Relaxed surfaces of Lu2Hf4Ga3C3 (Cmcm)

Miller indices refer to the conventional cell with roughly a = 10.1 Å, b = 5.8 Å, c = 14.6 Å. A slab's termination, or an adsorbate's site, needn't be the most stable one. Unless it was free, the lattice is the bulk crystal's, which may come from another functional.

A (001) slab (6 C, 6 Ga, 8 Hf and 4 Lu atoms), relaxed in r2SCAN with the first 9 atoms held:
24
Lattice="5.7464 0 0 2.8732 4.9769 0 0 0 27.3534" pbc="T T F"
Ga 1.253 0 12.658
Ga 5.15 2.262 12.658
Ga 2.277 2.715 12.658
Lu 3.814 0 14.695
Hf 0.977 1.636 15.001
Hf 3.851 3.341 15.001
C 0 0 16.196
C 2.873 1.691 16.196
C 5.746 3.286 16.196
Lu 1.945 0 7.652
Hf 4.746 1.61 7.928
Hf 7.619 3.367 7.928
C 5.718 0 9.11
C 2.867 1.72 9.089
C 5.74 3.257 9.089
Hf 0.968 1.631 10.32
Hf 3.841 3.346 10.32
Lu 3.794 0 10.618
Hf 4.769 1.623 17.395
Hf 7.642 3.354 17.395
Lu 1.903 0 17.748
Ga 4.293 0 19.708
Ga 3.232 2.362 19.666
Ga 6.105 2.615 19.666

A (110) slab (18 C, 18 Ga, 24 Hf and 12 Lu atoms), relaxed in r2SCAN:
72
Lattice="5.7467 0 0 0 14.1509 0 0 0 28.5398" pbc="T T F"
Lu 1.122 8.387 7.558
Lu 1.122 12.839 7.558
Hf 4.68 1.271 7.729
Hf 4.68 5.804 7.729
C 2.975 0.046 7.791
C 2.975 7.03 7.791
Ga 5.073 10.613 8.088
Ga 0.369 3.538 8.564
Ga 3.542 3.538 8.857
C 5.742 0.01 9.182
C 5.742 7.066 9.182
Hf 1.905 1.245 9.259
Hf 1.905 5.83 9.259
Hf 3.861 8.286 9.312
Hf 3.861 12.941 9.312
Ga 2.087 10.613 9.438
Ga 4.932 10.613 10.698
C 2.822 7.107 10.927
Hf 0.908 8.285 10.919
Hf 0.908 12.941 10.919
C 2.822 14.12 10.927
Lu 4.784 1.496 10.99
Ga 1.675 3.538 10.98
Lu 4.784 5.58 10.99
Hf 1.941 1.179 12.598
Hf 1.941 5.896 12.598
C 0.031 7.089 12.618
Lu 3.83 8.552 12.602
Ga 1.231 10.613 12.592
Lu 3.83 12.674 12.602
C 0.031 14.137 12.618
Ga 3.486 3.538 13.195
Ga 0.621 3.538 13.666
Hf 4.785 1.198 14.244
Hf 4.785 5.877 14.244
C 2.874 0 14.27
C 2.874 7.075 14.27
Hf 0.962 8.274 14.296
Hf 0.962 12.953 14.296
Ga 5.127 10.613 14.874
Ga 2.262 10.613 15.345
C 5.716 0.014 15.922
Lu 1.918 1.477 15.938
Ga 4.517 3.538 15.947
Lu 1.918 5.599 15.938
C 5.716 7.062 15.922
Hf 3.806 8.254 15.942
Hf 3.806 12.972 15.942
C 2.926 0.031 17.613
Hf 4.84 1.21 17.621
Hf 4.84 5.866 17.621
C 2.926 7.044 17.613
Lu 0.964 8.571 17.55
Ga 4.072 10.613 17.559
Lu 0.964 12.655 17.55
Ga 0.815 3.538 17.842
Ga 3.66 3.538 19.102
Hf 1.887 1.21 19.228
Hf 1.887 5.865 19.228
Hf 3.842 8.32 19.281
Hf 3.842 12.906 19.281
C 0.005 7.085 19.358
C 0.005 14.141 19.358
Ga 2.206 10.613 19.683
Ga 5.378 10.613 19.976
Ga 0.675 3.538 20.452
C 2.773 7.121 20.749
C 2.773 14.105 20.749
Hf 1.067 8.347 20.811
Hf 1.067 12.879 20.811
Lu 4.626 1.312 20.982
Lu 4.626 5.764 20.982
